Relaxed point defects in Zn2PdO4 (P4122)

Each is one defect in a periodic cell, named by the atoms that it adds and removes. Nearby atoms may have rearranged, and its site needn't be the most stable one. Unless it was free, the lattice is the bulk crystal's, which may come from another functional.

One O vacancy (O63Pd16Zn32, charge +1, atomic moments summing to 0.9 μB), loosely relaxed in r2SCAN:
111
Lattice="6.0245 6.0245 -8.4368 6.0245 -6.0245 -8.4368 -6.0245 6.0245 -8.4368" pbc="T T T"
Zn 4.611 6.019 -23.196
O 4.483 3.126 -21.199
Pd 3.016 4.525 -21.093
Zn 6.021 4.596 -21.095
O 4.451 5.908 -21.125
O 7.572 3.134 -20.984
Zn 4.503 7.535 -20.044
O 2.898 4.474 -19.092
Pd 7.522 3.01 -18.993
O 6.149 4.453 -19.015
O 2.898 1.542 -18.879
O 8.925 1.536 -18.884
O 6.137 1.581 -18.943
O 2.891 7.562 -18.879
Zn 4.509 4.49 -17.932
O 1.545 2.893 -16.98
O 7.582 2.898 -16.985
O 1.552 8.908 -16.981
O 1.58 0.104 -16.914
O 7.597 0.123 -16.904
Zn 0.011 1.419 -16.872
Zn 6.008 1.433 -16.864
Pd 3.011 1.49 -16.87
Pd 9.046 1.486 -16.875
O 1.569 6.132 -16.911
Pd 3.004 7.513 -16.874
O 4.448 0.111 -16.83
O 10.476 0.117 -16.833
O 4.479 2.901 -16.753
O 4.452 6.106 -16.797
Zn 1.523 4.505 -15.821
O 3.068 1.467 -14.889
O 9.168 1.546 -14.871
O 3.083 7.611 -14.869
Zn 4.623 0.032 -14.754
O -0.11 1.57 -14.797
O 5.937 1.61 -14.794
Pd -1.473 3.005 -14.755
O -0.116 7.598 -14.804
Pd -1.497 9.033 -14.763
O 3.142 -1.54 -14.654
O 9.16 -1.545 -14.659
Pd 4.549 3.046 -14.743
O -0.096 4.447 -14.716
Zn -1.392 6.034 -14.739
Zn 4.459 6.092 -14.746
O -0.111 10.465 -14.733
O 3.148 4.521 -14.646
Zn 1.505 1.516 -13.699
Zn 7.554 1.502 -13.713
Zn 1.487 7.542 -13.69
O 4.482 -2.894 -12.761
O -1.549 3.134 -12.752
Pd 3.018 -1.489 -12.654
Zn 6.037 -1.424 -12.67
O 4.454 -0.109 -12.69
O 4.508 3.168 -12.73
O -1.597 5.907 -12.681
O 4.472 5.897 -12.725
O 7.579 -2.91 -12.554
O 1.575 -0.117 -12.626
O 7.609 -0.116 -12.623
O 7.531 3.141 -12.562
Pd 3.006 4.537 -12.645
Zn -0.011 4.606 -12.638
O 1.569 5.913 -12.613
O 1.547 3.137 -12.541
Zn 5.968 4.572 -12.496
Zn 4.511 1.514 -11.601
Zn -1.515 7.541 -11.598
O -3.145 4.478 -10.663
Pd 7.528 -3.019 -10.55
O 6.155 -1.579 -10.603
O 2.895 -1.54 -10.641
Zn 1.405 0.029 -10.592
Zn 7.452 -0.003 -10.553
O 0.104 4.454 -10.572
O 2.886 4.484 -10.643
O 6.144 -4.459 -10.516
O 0.099 1.585 -10.505
O 6.132 1.567 -10.498
Pd 1.485 3.02 -10.54
Pd 7.512 3.004 -10.537
O 6.141 4.452 -10.499
Zn 1.407 6.027 -10.536
O 2.894 1.561 -10.444
Zn 4.554 -1.523 -9.528
Zn -1.525 4.517 -9.485
Zn 4.479 4.506 -9.459
O 1.561 0.154 -8.508
O 1.542 2.903 -8.538
O 4.407 0.082 -8.39
Zn -0.029 1.438 -8.44
Zn 6.011 1.398 -8.437
Pd 3.01 1.512 -8.441
O 4.476 -3.118 -8.326
O -1.559 2.895 -8.33
O 4.482 2.884 -8.326
Zn 2.03 -1.474 -7.729
Zn -4.501 4.511 -7.38
Zn 1.517 4.521 -7.38
O -0.145 1.526 -6.36
O 3.121 1.539 -6.435
Pd -1.501 3.018 -6.326
O -0.114 4.446 -6.295
O 3.165 -1.547 -6.215
Zn 1.499 1.503 -5.278
Pd 2.992 -1.501 -4.216
O 1.504 -0.171 -4.229
Zn -1.505 1.522 -3.165
Zn 1.436 0.005 -2.103

Zn in place of one Pd atom (O64Pd15Zn33, charge -2), loosely relaxed in r2SCAN:
112
Lattice="6.0245 6.0245 -8.4368 6.0245 -6.0245 -8.4368 -6.0245 6.0245 -8.4368" pbc="T T T"
Zn 4.626 6.027 -23.218
O 4.474 3.132 -21.208
Zn 6.019 4.603 -21.091
O 4.452 5.92 -21.138
O 7.568 3.126 -20.99
Zn 4.512 7.535 -20.044
O 2.899 4.489 -19.098
O 6.132 1.579 -18.981
Pd 7.513 3.012 -18.985
O 6.134 4.452 -19.027
O 8.913 1.542 -18.878
O 2.866 1.582 -18.937
O 2.898 7.557 -18.88
Zn 4.508 4.459 -17.893
O 1.487 2.925 -17.022
O 7.561 2.89 -16.982
O 1.542 8.896 -16.98
O 1.499 0.051 -16.9
O 4.529 0.05 -16.851
O 7.586 0.132 -16.905
Zn 0.077 1.437 -16.855
Zn 3.014 1.421 -16.877
Zn 5.949 1.437 -16.893
Pd 9.037 1.496 -16.875
O 1.57 6.134 -16.905
Pd 3.013 7.505 -16.875
O 10.49 0.133 -16.845
O 4.456 6.134 -16.845
O 4.536 2.923 -16.73
Zn 1.518 4.46 -15.857
Zn 7.527 4.503 -15.824
Zn 1.49 10.536 -15.845
O 9.161 1.543 -14.872
O 3.128 7.558 -14.871
Zn 4.54 0.025 -14.83
O -0.106 1.58 -14.768
O 3.16 1.583 -14.815
O 5.914 1.581 -14.777
Pd -1.486 3.012 -14.764
Pd 4.538 3.02 -14.759
Zn -1.416 6.023 -14.763
Zn 4.612 6.014 -14.77
O -0.114 7.601 -14.799
Pd -1.501 9.037 -14.765
O 3.11 -1.564 -14.658
O 9.149 -1.539 -14.675
O -0.107 4.453 -14.723
O 3.128 4.489 -14.652
O 5.937 4.478 -14.707
O -0.123 10.46 -14.718
Zn 1.574 1.52 -13.726
Zn 7.538 1.518 -13.72
Zn 1.514 7.535 -13.706
O 4.47 -2.899 -12.762
O -1.541 3.128 -12.759
Pd 3.01 -1.495 -12.657
Pd 9.036 -1.487 -12.665
Zn 6.02 -1.407 -12.67
O 4.443 -0.115 -12.703
O 4.483 3.149 -12.73
Pd -3.008 4.532 -12.655
Zn 0.009 4.603 -12.66
O -1.567 5.91 -12.696
O 4.445 5.923 -12.689
O 7.569 -2.876 -12.583
O 1.57 -0.115 -12.617
O 7.606 -0.101 -12.624
O 7.583 3.125 -12.55
Pd 3.014 4.537 -12.647
Zn 6.032 4.617 -12.644
O 1.574 5.92 -12.612
O 1.553 3.13 -12.541
Zn 4.51 1.513 -11.625
Zn -1.571 7.544 -11.588
O -3.107 4.46 -10.655
Pd 7.514 -3.005 -10.556
O 2.896 -1.543 -10.646
O 6.114 -1.547 -10.606
O 0.125 4.434 -10.596
O 2.902 4.484 -10.638
O 6.154 4.451 -10.596
O 6.136 -4.442 -10.536
Zn 1.418 -0.002 -10.55
Zn 7.438 -0.01 -10.543
O 0.116 1.576 -10.514
O 6.136 1.575 -10.52
Pd 1.505 3.011 -10.548
Pd 7.525 3.01 -10.549
Zn -4.538 6.05 -10.484
Zn 1.4 6.026 -10.531
O 2.903 1.536 -10.441
Zn 4.523 -1.522 -9.489
Zn -1.488 4.511 -9.469
Zn 4.544 4.53 -9.49
O 1.577 0.112 -8.477
O 1.546 2.897 -8.539
O 4.449 0.113 -8.4
Zn 0.003 1.418 -8.433
Zn 6.023 1.419 -8.444
Pd 3.013 1.493 -8.439
O 4.488 -3.134 -8.33
O -1.54 2.871 -8.332
O 4.48 2.898 -8.337
Zn 1.483 4.529 -7.386
O 3.123 1.538 -6.436
O -0.11 1.574 -6.357
Pd -1.499 3.01 -6.326
O -0.127 4.451 -6.28
O 3.131 -1.543 -6.23
Zn 1.517 1.513 -5.251
O 1.583 -0.115 -4.173
Zn -1.512 1.516 -3.156
